Relaxed surfaces of Ga33O47 (Pm)

Miller indices refer to the conventional cell with roughly a = 5.8 Å, b = 3.0 Å, c = 49.6 Å, beta = 89.4°. A slab's termination, or an adsorbate's site, needn't be the most stable one. Unless it was free, the lattice is the bulk crystal's, which may come from another functional.

A (111) slab (132 Ga and 188 O atoms), relaxed in r2SCAN with the first 142 atoms held:
320
Lattice="6.5408 0 0 2.0071 49.6083 0 0 0 27.1395" pbc="T T F"
O 1.775 15.155 11.185
Ga 3.986 27.049 11.2
O 3.795 29.047 11.195
Ga 2.638 41.995 11.209
Ga 8.518 49.597 11.227
O 5.964 43.098 11.291
O 1.874 19.122 11.427
O 6.575 5.204 11.511
Ga 5.192 20.24 11.506
O 4.035 33.174 11.519
Ga 3.841 35.185 11.513
O 6.04 47.122 11.524
O 6.335 9.147 11.573
Ga 1.994 21.059 11.583
O 1.802 23.056 11.578
Ga 7.187 36.001 11.592
O 3.962 37.109 11.669
O 6.422 13.131 11.81
O 4.268 2.819 11.901
Ga 3.2 14.246 11.889
O 2.043 27.183 11.902
Ga 1.848 29.194 11.896
O 4.059 41.07 11.91
Ga 6.542 15.068 11.966
O 6.35 17.064 11.961
Ga 5.194 30.009 11.975
O 3.793 44.965 11.957
O 1.969 31.118 12.052
O 3.724 49.032 12.116
O 4.435 7.147 12.196
Ga 1.216 8.225 12.275
O 4.36 11.067 12.345
O 6.591 21.192 12.285
Ga 6.396 23.203 12.279
O 2.066 35.073 12.292
O 1.798 38.993 12.339
Ga 4.559 9.086 12.354
Ga 3.201 24.018 12.358
O 6.517 25.127 12.434
O 1.888 42.963 12.577
Ga 5.807 1.951 12.666
Ga 2.569 3.134 12.74
O 2.397 5.057 12.742
O 4.598 15.2 12.667
Ga 4.402 17.211 12.661
Ga 1.209 18.028 12.74
O 6.614 29.082 12.675
O 6.345 33.003 12.722
Ga 5.224 44.074 12.664
Ga 2.025 44.895 12.741
O 4.524 19.136 12.817
O 8.405 46.861 12.751
Ga 2.405 11.215 13.041
O 6.445 36.967 12.964
Ga 3.222 38.084 13.042
O 2.607 9.197 13.05
Ga 5.758 12.039 13.124
O 4.622 23.091 13.057
O 4.353 27.012 13.104
Ga 6.566 38.903 13.12
O 6.375 40.899 13.115
O 2.533 13.139 13.2
O 4.452 30.976 13.346
O 0.64 3.149 13.444
Ga 0.388 5.173 13.409
O 2.629 17.099 13.44
Ga 7.77 32.094 13.425
O 6.6 45.066 13.433
Ga 6.429 47.082 13.44
Ga 3.776 6.069 13.513
O 2.36 21.02 13.487
Ga 4.572 32.912 13.502
O 4.381 34.909 13.497
Ga 3.223 47.898 13.513
O 0.54 7.104 13.581
O 2.459 24.985 13.729
O 0.635 11.105 13.822
Ga 5.777 26.103 13.807
O 4.621 39.038 13.821
Ga 4.428 41.048 13.816
O 6.909 15.026 13.87
Ga 2.579 26.921 13.885
O 2.388 28.918 13.88
Ga 7.772 41.866 13.894
Ga 7.111 49.469 13.912
O 4.557 42.97 13.976
O 7.007 18.994 14.112
O 5.168 5.076 14.195
Ga 3.784 20.111 14.19
O 2.628 33.046 14.204
Ga 2.434 35.056 14.198
O 4.633 46.993 14.208
O 4.927 9.018 14.258
Ga 7.127 20.93 14.267
O 6.936 22.927 14.263
Ga 5.78 35.872 14.277
O 2.555 36.98 14.354
O 5.015 13.003 14.494
O 2.861 2.69 14.586
Ga 1.793 14.117 14.573
O 4.943 16.935 14.645
O 7.176 27.055 14.586
Ga 6.982 29.065 14.581
O 2.652 40.942 14.594
O 2.386 44.836 14.642
Ga 5.135 14.94 14.65
Ga 3.787 29.881 14.66
O 7.103 30.99 14.736
O 2.317 48.904 14.8
O 3.028 7.019 14.88
Ga 6.35 8.096 14.959
Ga 3.152 8.957 15.039
O 2.953 10.939 15.029
O 5.184 21.063 14.969
Ga 4.989 23.074 14.963
Ga 1.794 23.89 15.042
O 7.2 34.945 14.977
O 6.931 38.864 15.024
O 5.11 24.999 15.119
Ga 2.995 17.083 15.346
O 7.022 42.835 15.261
Ga 3.817 43.946 15.349
Ga 4.4 1.822 15.351
Ga 1.162 3.005 15.424
O 0.99 4.928 15.426
O 3.191 15.071 15.352
Ga 6.343 17.899 15.425
O 5.207 28.953 15.36
O 4.938 32.874 15.406
Ga 7.158 44.766 15.425
O 6.998 46.732 15.435
O 3.117 19.007 15.502
O 5.038 36.839 15.648
O 1.2 9.069 15.735
Ga 0.998 11.086 15.726
O 3.214 22.962 15.742
Ga 1.815 37.956 15.727
Ga 4.351 11.91 15.808
O 2.945 26.883 15.789
Ga 5.158 38.774 15.804
O 4.968 40.77 15.8
O 1.126 13.011 15.885
O 4.556 39.318 6.921
O 2.573 33.384 7.311
O 2.256 37.411 7.396
O 7.116 27.394 7.671
Ga 2.899 39.073 7.747
O 2.603 41.052 7.718
O 6.845 31.483 7.805
Ga 5.911 38.62 7.764
O 5.127 21.386 8.052
Ga 3.9 32.643 8.15
O 4.875 25.493 8.191
Ga 7.471 33.162 8.175
O 7.103 35.083 8.201
O 3.129 15.366 8.414
O 7.366 39.452 8.402
O 7.213 43.159 8.421
Ga 1.896 26.658 8.521
Ga 5.476 27.187 8.542
O 2.872 19.512 8.588
O 5.118 29.114 8.553
Ga 7.402 41.395 8.6
Ga 3.942 41.818 8.615
Ga 2.025 36.174 8.684
O 1.168 9.383 8.812
O 0.848 13.511 8.949
Ga 6.453 20.66 8.901
Ga 3.489 21.205 8.93
O 3.129 23.131 8.947
O 5.332 33.421 8.882
O 5.346 37.279 8.889
Ga 5.401 35.363 9.018
Ga 6.576 30.215 9.055
O 3.342 27.442 9.216
O 5.465 41.145 9.224
O 5.494 2.904 9.279
Ga 4.456 14.659 9.281
Ga 1.486 15.204 9.283
O 1.138 17.141 9.329
Ga 3.397 29.384 9.345
O 3.342 31.291 9.263
O 5.13 45.146 9.304
O 5.528 7.485 9.357
Ga 4.578 24.253 9.459
O 3.51 35.36 9.531
O 1.347 21.456 9.607
O 1.351 25.307 9.643
Ga 2.453 8.618 9.693
Ga 6.064 9.217 9.673
O 5.683 11.132 9.719
Ga 1.402 23.4 9.729
O 3.191 39.125 9.673
Ga 0.494 2.039 9.782
O 3.247 43.044 9.801
Ga 6.558 44.157 9.776
Ga 2.586 18.264 9.851
O 1.513 29.373 9.904
O 5.889 15.464 9.983
O 5.917 19.317 10.041
O 3.212 46.952 9.988
Ga 5.949 17.407 10.11
O 7.747 33.131 10.094
Ga 3.503 44.988 10.074
Ga 4.044 3.432 10.163
O 3.732 5.256 10.177
Ga 0.59 12.277 10.231
O 7.813 37.068 10.223
O 6.059 23.388 10.295
O 3.9 9.427 10.37
O 3.93 13.313 10.426
Ga 4.615 38.192 10.358
Ga 7.959 38.967 10.444
Ga 3.949 11.398 10.491
O 5.762 27.156 10.465
O 7.79 40.999 10.485
O 2.048 3.338 10.623
O 5.816 31.071 10.611
O 8.003 45.208 10.582
Ga 5.214 6.329 10.684
O 4.067 17.39 10.673
Ga 2.631 32.197 10.743
O 1.879 7.248 10.807
Ga 5.974 32.963 10.827
Ga 7.936 47.177 10.823
Ga 1.909 5.318 10.877
O 3.772 21.174 10.852
O 5.768 35.041 10.89
O 3.822 25.115 11.008
Ga 4.472 47.712 10.975
O 2.073 11.391 11.051
Ga 7.174 26.209 11.122
O 6.021 39.158 11.121
Ga 5.842 41.196 11.165
O 5.741 2.981 15.949
Ga 5.508 5.078 16.123
O 1.217 16.963 16.088
O 3.092 30.84 16.12
Ga 3.033 32.755 16.052
O 5.157 44.998 16.102
Ga 4.988 47.05 16.113
Ga 2.274 6.031 16.245
O 3.067 34.721 16.234
O 5.704 7.011 16.28
O 0.931 20.753 16.263
Ga 6.388 31.92 16.281
Ga 8.31 47.793 16.256
Ga 7.586 26.759 16.429
Ga 2.996 40.865 16.428
O 5.772 11.047 16.52
O 1.104 24.848 16.504
O 3.291 38.974 16.457
O 7.627 28.703 16.599
O 3.388 42.725 16.578
O 5.518 14.719 16.684
Ga 4.389 25.921 16.661
Ga 6.338 41.843 16.733
Ga 5.592 20.751 16.822
O 7.846 33.018 16.822
Ga 4.571 35.491 16.841
Ga 5.724 49.351 16.814
O 3.718 5.119 16.887
O 5.624 18.839 16.885
Ga 7.514 35.001 16.861
O 3.213 46.87 16.884
O 5.647 22.701 16.956
O 3.52 8.637 17.066
Ga 2.421 19.886 17.077
O 7.926 36.785 17.051
O 1.45 2.397 17.177
O 3.565 12.899 17.208
Ga 3.619 14.766 17.195
O 5.854 27.007 17.205
O 3.674 16.685 17.289
Ga 5.509 28.959 17.255
Ga 2.562 29.482 17.254
O 7.455 44.574 17.337
O 1.773 10.639 17.523
Ga 7.028 13.886 17.456
O 6.042 30.692 17.548
O 8.049 41.413 17.503
Ga 1.612 8.801 17.598
O 3.864 21.011 17.603
Ga 3.507 22.96 17.638
Ga 7.094 23.501 17.643
O 7.326 48.564 17.606
O 1.479 6.949 17.657
O 5.875 34.791 17.741
O 6.341 4.555 17.793
Ga 5.039 7.878 17.838
Ga 2.172 43.324 17.826
Ga 6.093 2.701 17.944
O 4.074 24.682 17.931
Ga 3.007 1.807 18.047
O 1.878 15.037 18.006
Ga 1.486 16.955 18.007
Ga 5.058 17.529 18.042
Ga 5.471 44.434 17.988
O 3.869 28.752 18.129
O 5.685 42.658 18.181
O 2.187 18.618 18.342
O 6.356 9.118 18.422
Ga 5.907 11.009 18.43
Ga 2.734 11.812 18.482
O 1.867 22.771 18.511
O 3.497 44.372 18.639
O 5.349 46.237 18.594
O 4.194 3.135 18.708
O 0.615 12.498 18.724
Ga 3.308 46.203 18.661
Ga 3.776 4.994 18.792
Ga 0.588 5.787 18.866
O 6.393 16.805 18.891
O 5.175 6.436 19.078
Ga 6.85 47.426 19.123
O 4.256 11.189 19.241
O 2.143 5.204 19.612
O 1.929 46.803 19.607
Ga 2.888 0.27 20.118
O 5.936 48.471 20.264

A (103) slab (66 Ga and 94 O atoms), relaxed in r2SCAN with the first 65 atoms held:
160
Lattice="3.0337 0 0 0 52.2921 0 0 0 24.7192" pbc="T T F"
O 0 5.856 10.502
O 0 14.368 10.605
O 1.517 37.394 10.552
O 1.517 45.911 10.639
Ga 0 9.286 10.741
Ga 1.517 18.731 10.699
O 0 31.294 10.781
Ga 1.517 40.784 10.791
Ga 0 50.185 10.776
Ga 1.517 13.369 10.899
O 0 22.876 10.896
Ga 0 44.899 10.946
Ga 0 3.886 10.963
O 1.517 8.291 11.022
Ga 1.517 35.42 10.985
O 1.517 16.772 11.131
O 0 39.795 11.077
O 0 48.302 11.206
O 1.517 25.165 11.632
O 1.517 33.635 11.732
O 1.517 50.88 11.728
Ga 1.517 6.505 11.786
Ga 0 37.998 11.827
O 0 19.066 11.86
Ga 1.517 28.558 11.868
O 0 10.642 11.977
Ga 0 32.636 12.025
O 1.517 42.147 12.021
Ga 1.517 23.192 12.065
O 1.517 4.586 12.242
O 0 27.567 12.156
O 0 36.04 12.258
Ga 0 1.852 12.461
O 1.517 12.936 12.71
O 1.517 21.407 12.811
O 0 44.445 12.756
O 0 6.858 12.936
Ga 1.517 16.33 12.947
Ga 0 25.771 12.905
O 1.517 38.337 12.987
Ga 0 47.806 13.015
Ga 1.517 10.964 13.145
Ga 0 20.408 13.104
O 1.517 29.916 13.102
Ga 1.517 52.222 13.109
O 0 15.338 13.235
Ga 0 42.463 13.184
O 0 23.811 13.337
O 1.517 46.829 13.292
O 0 32.205 13.838
O 1.517 9.184 13.9
O 0 40.68 13.937
Ga 1.517 4.059 14.038
Ga 0 13.543 13.984
Ga 1.517 45.033 14.046
O 1.517 26.105 14.066
Ga 0 35.597 14.074
O 0 2.976 14.163
Ga 0 8.185 14.193
O 1.517 17.688 14.181
Ga 1.517 39.68 14.231
O 0 49.218 14.198
Ga 0 30.231 14.271
O 0 11.585 14.417
O 1.517 34.606 14.362
O 1.517 18.663 6.762
O 1.517 10.88 7.126
O 0 13.449 7.211
O 0 42.278 7.189
O 1.517 44.943 7.226
O 1.517 34.387 7.329
O 1.517 28.006 7.376
O 0 4.636 7.642
Ga 0 18.556 7.618
O 0 2.144 7.735
Ga 1.517 9.063 7.775
Ga 1.517 50.798 7.822
O 0 36.939 7.948
O 1.517 39.41 7.886
Ga 1.517 3.402 7.989
Ga 0 11.609 8.002
Ga 1.517 14.073 8.001
O 0.002 22.046 7.999
Ga 0 34.891 8.032
Ga 0 40.588 8.013
Ga 0 45.591 8.027
Ga 0 28.554 8.134
Ga 1.517 43.124 8.062
Ga 3.033 23.772 8.215
O 1.517 7.195 8.252
O 0 30.438 8.437
O 1.516 24.654 8.497
Ga 0 6.166 8.642
Ga 1.517 37.647 8.624
Ga 0 0.559 8.675
O 1.517 15.73 8.714
O 0 47.256 8.743
O 0 9.701 8.931
O 1.517 41.499 9.148
O 1.517 12.457 9.236
O 0 44.031 9.25
O 0 18.085 9.39
O 0 26.725 9.389
O 1.517 49.678 9.5
Ga 1.517 30.667 9.604
Ga 0 21.432 9.708
O 1.517 3.574 9.828
O 1.517 20.395 9.803
Ga 0 16.18 9.925
Ga 1.517 26.055 9.931
O 0 35.055 9.903
Ga 1.517 47.732 9.895
O 1.517 28.891 10.132
O 1.517 42.98 14.509
O 0 20.086 14.842
O 1.367 51.683 14.788
Ga 0 22.916 15.037
Ga 1.517 32.791 15.047
O 1.517 13.925 15.062
O 0 45.398 15.117
O 0 28.575 15.171
Ga 1.517 27.534 15.262
Ga 1.634 49.896 15.332
Ga 0 18.304 15.36
O 1.515 5.053 15.621
O 1.517 22.255 15.584
O 1.517 30.888 15.578
O 3.028 7.559 15.844
O 0 36.459 15.777
O 1.517 38.988 15.885
O 0 33.245 16.268
Ga 0.002 11.265 16.362
Ga 1.518 42.786 16.424
O 1.517 18.532 16.531
O 0 24.319 16.479
O 0.151 50.163 16.514
Ga 3.032 5.818 16.596
Ga 0.402 52.036 16.726
Ga 1.517 20.411 16.841
Ga 1.517 25.197 16.765
Ga 1.518 14.045 16.933
O 1.519 11.997 17.002
O 1.517 26.925 16.972
Ga 0 34.892 17.001
Ga 1.517 37.349 16.963
Ga 0 39.876 17.033
Ga 0.001 45.542 17
Ga 1.519 8.336 17.058
O 0.001 43.524 17.086
O 0.005 9.537 17.216
O 1.517 41.05 17.195
O 1.921 0.489 17.268
Ga 1.517 30.4 17.348
O 0.001 14.537 17.646
O 0 20.968 17.594
O 1.514 6.556 17.685
O 1.518 46.097 17.668
O 1.517 35.543 17.8
O 0 38.19 17.843
O 0 30.296 18.203

A (110) slab (132 Ga and 188 O atoms), relaxed in r2SCAN with the first 140 atoms held:
320
Lattice="6.5408 0 0 0.6 49.5525 0 0 0 27.6823" pbc="T T F"
O 2.386 44.954 11.64
O 2.317 49.025 11.578
O 2.388 29.018 11.742
Ga 2.434 35.165 11.727
O 2.36 21.111 11.777
O 2.459 25.083 11.804
Ga 5.777 26.203 11.822
O 2.628 33.157 11.842
Ga 5.78 35.984 11.762
O 2.555 37.095 11.778
O 2.652 41.063 11.804
O 2.397 5.13 11.898
Ga 2.405 11.296 11.863
Ga 5.758 12.123 11.901
O 2.533 13.226 11.918
O 2.629 17.193 11.943
Ga 2.579 27.024 11.855
Ga 5.807 2.025 11.991
Ga 2.569 3.21 12
O 2.607 9.282 11.982
O 6.931 39.012 12.345
O 6.998 46.891 12.33
O 0.395 23.057 12.449
Ga 0.441 29.203 12.434
O 7.022 42.989 12.367
Ga 3.817 44.104 12.394
Ga 0.617 44.927 12.426
O 0.368 15.147 12.485
O 0.467 19.121 12.511
Ga 3.784 20.242 12.529
O 0.636 27.196 12.548
Ga 3.787 30.022 12.468
O 0.562 31.133 12.485
O 0.659 35.096 12.511
Ga 0.388 5.282 12.558
Ga 3.776 6.183 12.613
O 0.54 7.22 12.625
O 0.635 11.229 12.649
Ga 0.586 21.063 12.562
O 0.64 3.263 12.703
O 4.968 40.957 13.017
Ga 5.022 47.149 13.006
Ga 1.815 47.967 13.034
Ga 4.989 23.242 13.14
O 4.938 33.051 13.052
O 5.038 37.023 13.079
Ga 1.815 38.143 13.097
Ga 5.158 38.965 13.129
O 5.193 45.136 13.108
O 4.927 9.168 13.197
O 5.015 13.16 13.218
Ga 1.793 14.277 13.236
O 4.943 17.095 13.155
Ga 1.794 24.061 13.175
O 5.11 25.172 13.192
O 5.207 29.134 13.217
Ga 5.104 0.005 13.348
O 5.168 5.228 13.349
Ga 5.135 15.102 13.269
O 5.184 21.234 13.255
O 2.974 34.997 13.723
Ga 3.02 41.144 13.709
Ga 6.365 41.966 13.742
Ga 2.995 17.28 13.847
O 2.945 27.09 13.758
O 3.045 31.061 13.785
Ga 6.363 32.182 13.803
Ga 3.165 33.003 13.836
O 3.213 39.137 13.822
O 3.15 43.072 13.764
O 3.226 47.102 13.778
O 2.861 2.867 13.868
O 3.028 7.206 13.927
Ga 6.35 8.286 13.948
O 2.953 11.128 13.864
Ga 6.343 18.099 13.882
O 3.117 19.21 13.898
O 3.214 23.172 13.924
Ga 3.152 9.15 13.98
O 3.191 15.271 13.962
O 0.979 44.971 14.328
O 0.91 49.042 14.266
O 0.981 29.035 14.43
Ga 1.026 35.182 14.415
Ga 4.373 36.001 14.449
O 0.953 21.128 14.465
O 1.052 25.1 14.492
Ga 4.37 26.22 14.51
Ga 1.172 27.041 14.542
O 1.221 33.174 14.529
O 1.148 37.112 14.466
O 1.245 41.08 14.492
O 0.99 5.148 14.586
Ga 0.998 11.313 14.551
Ga 4.351 12.14 14.589
O 1.126 13.243 14.606
O 1.222 17.21 14.631
Ga 4.4 2.042 14.679
Ga 1.162 3.227 14.688
O 1.2 9.299 14.669
O 5.524 39.029 15.033
O 5.591 46.908 15.018
O 5.529 23.074 15.136
Ga 5.574 29.22 15.121
O 5.615 43.006 15.055
Ga 2.41 44.121 15.082
Ga 5.751 44.944 15.114
Ga 5.522 5.299 15.245
O 5.502 15.164 15.172
O 5.6 19.138 15.199
Ga 2.377 20.259 15.216
Ga 5.72 21.08 15.249
O 5.769 27.213 15.236
Ga 2.38 30.039 15.156
O 5.696 31.15 15.173
O 5.793 35.113 15.198
Ga 2.368 6.2 15.301
O 5.674 7.237 15.313
O 5.769 11.246 15.337
O 5.774 3.28 15.39
O 3.531 33.068 15.739
O 3.561 40.974 15.705
Ga 3.615 47.166 15.694
Ga 6.949 47.985 15.722
O 3.536 17.112 15.843
Ga 3.581 23.259 15.828
O 3.631 37.04 15.766
Ga 6.949 38.16 15.784
Ga 3.751 38.982 15.817
O 3.786 45.153 15.796
O 3.52 9.185 15.885
O 3.607 13.177 15.905
Ga 0.386 14.294 15.924
O 3.777 21.251 15.943
Ga 0.387 24.078 15.863
O 3.703 25.189 15.879
O 3.8 29.151 15.905
Ga 3.697 0.022 16.036
O 3.761 5.245 16.036
Ga 3.728 15.12 15.956
O 3.158 39.04 6.923
O 0.838 37.177 7.499
O 1.165 33.133 7.627
O 1.204 40.824 7.626
Ga 4.516 38.397 7.805
Ga 1.5 38.85 7.761
O 5.434 31.268 8.225
O 5.815 42.973 8.194
O 5.713 27.15 8.316
O 5.698 34.885 8.427
O 5.963 39.27 8.405
Ga 2.495 32.444 8.505
Ga 6.064 32.965 8.503
Ga 6.005 41.224 8.489
Ga 2.539 41.643 8.482
O 5.764 2.987 8.671
O 3.448 25.303 8.949
Ga 0.617 36.007 8.851
O 3.706 21.152 9.006
O 3.943 37.117 8.997
O 3.723 45.013 8.968
O 3.712 28.935 9.097
O 4.065 41.003 9.119
Ga 0.782 2.232 9.24
Ga 0.5 26.466 9.202
Ga 4.072 27.009 9.197
O 3.925 33.262 9.195
Ga 3.994 35.21 9.225
O 4.074 5.47 9.379
Ga 4.378 3.667 9.546
Ga 5.167 30.069 9.541
Ga 5.167 44.065 9.48
O 1.846 42.931 9.599
O 1.826 46.857 9.574
O 2.247 3.558 9.697
O 1.829 7.227 9.689
O 1.695 15.156 9.714
O 1.494 19.28 9.686
O 1.938 31.152 9.691
O 2.103 35.235 9.737
O 1.789 39.002 9.68
O 1.716 22.97 9.818
Ga 2.099 44.893 9.754
Ga 5.024 20.479 9.913
Ga 2.064 21.018 9.886
O 1.932 27.306 9.863
Ga 1.99 29.252 9.875
Ga 2.105 5.48 9.964
Ga 5.42 6.633 10.099
O 6.614 45.146 10.242
O 6.074 8.537 10.322
Ga 3.163 24.124 10.28
O 6.407 36.981 10.34
O 6.5 25.192 10.413
O 6.646 29.274 10.435
O 6.34 33.034 10.421
Ga 3.213 38.11 10.415
O 6.392 40.932 10.394
Ga 6.572 47.16 10.375
Ga 0.09 0.142 10.457
O 6.181 13.208 10.508
O 6.266 16.981 10.54
O 6.472 21.32 10.549
Ga 6.554 38.893 10.453
Ga 3.1 47.688 10.494
Ga 6.597 15.001 10.606
Ga 6.53 23.282 10.579
O 0.077 5.338 10.659
Ga 3 14.509 10.653
Ga 1.18 18.112 11.02
O 4.408 31.007 11.049
Ga 4.443 41.168 11.047
O 4.562 43.086 11.035
O 4.69 47.143 11.049
Ga 1.251 8.161 11.114
O 4.475 19.194 11.125
O 4.652 23.299 11.143
O 4.358 27.099 11.116
Ga 1.225 32.138 11.119
O 4.362 34.986 11.113
O 4.616 39.12 11.122
Ga 1.245 41.97 11.073
O 4.284 11.048 11.231
O 4.504 15.313 11.217
Ga 4.567 32.91 11.161
O 4.3 2.954 11.299
O 4.168 7.297 11.279
Ga 4.537 17.286 11.294
Ga 4.585 9.176 11.362
Ga 1.594 41.1 16.325
Ga 1.625 32.986 16.39
O 1.997 42.97 16.384
O 1.821 47.073 16.414
Ga 1.594 17.364 16.522
O 1.51 26.973 16.541
O 1.659 34.958 16.467
O 1.884 39.218 16.46
O 1.412 2.848 16.628
Ga 4.913 8.245 16.628
Ga 1.728 9.119 16.639
O 1.546 11.145 16.558
O 1.803 15.286 16.573
Ga 4.938 18.137 16.566
O 1.756 19.265 16.632
O 1.804 23.173 16.566
O 1.686 31.078 16.561
Ga 4.934 42.089 16.578
O 1.626 7.193 16.66
Ga 4.982 32.161 16.665
Ga 3.163 35.76 17.031
O 6.071 44.862 17.044
O 5.919 48.884 16.98
Ga 6.173 26.993 17.105
O 6.23 28.953 17.134
O 6.438 33.289 17.145
Ga 6.107 35.271 17.076
Ga 6.143 11.37 17.228
O 6.057 20.997 17.249
O 6.521 37.063 17.17
Ga 6.223 3.327 17.264
O 6.305 9.307 17.29
Ga 2.948 12.163 17.268
O 6.3 13.284 17.339
O 6.362 17.235 17.261
O 6.203 25.082 17.273
Ga 3.044 2.084 17.381
O 6.113 5.216 17.387
Ga 2.999 26.15 17.405
O 6.652 41.716 17.373
Ga 0.78 43.628 17.595
Ga 4.089 44.739 17.708
Ga 4.174 21.022 17.808
O 4.23 22.967 17.819
Ga 4.097 29.252 17.797
Ga 1.139 29.79 17.771
Ga 4.03 5.236 17.903
O 4.061 15.03 17.948
O 4.446 27.301 17.867
O 4.485 3.274 17.978
O 4.373 11.267 17.998
O 4.225 19.12 17.994
O 4.663 30.99 17.996
O 4.468 35.11 17.967
O 4.301 42.98 17.996
O 4.287 7.265 18.094
Ga 0.996 20.203 18.141
O 3.961 46.617 18.099
Ga 1.044 6.228 18.213
Ga 1.901 46.55 18.232
O 2.116 44.731 18.356
Ga 2.17 15.06 18.46
O 2.238 17.007 18.488
Ga 2.09 23.262 18.486
Ga 5.663 23.806 18.482
O 2.112 9.272 18.56
O 2.451 21.337 18.585
Ga 5.463 47.851 18.565
O 2.396 5.109 18.653
O 2.218 13.151 18.687
O 2.712 24.969 18.734
O 2.456 29.115 18.678
Ga 5.549 14.256 18.83
O 7.082 47.269 19.111
Ga 3.628 8.592 19.194
Ga 0.169 9.043 19.193
Ga 6.639 17.304 19.18
Ga 3.667 17.829 19.18
O 0.203 10.991 19.268
O 0.464 15.383 19.254
O 0.449 23.12 19.366
O 0.417 7.298 19.515
O 0.731 19 19.456
Ga 2.873 0.728 19.587
O 4.578 48.922 19.703
Ga 4.66 11.409 19.916
Ga 1.646 11.869 19.878
O 4.963 9.425 20.039
O 4.997 17.137 20.056
O 5.334 13.078 20.179
O 3.006 11.223 20.758
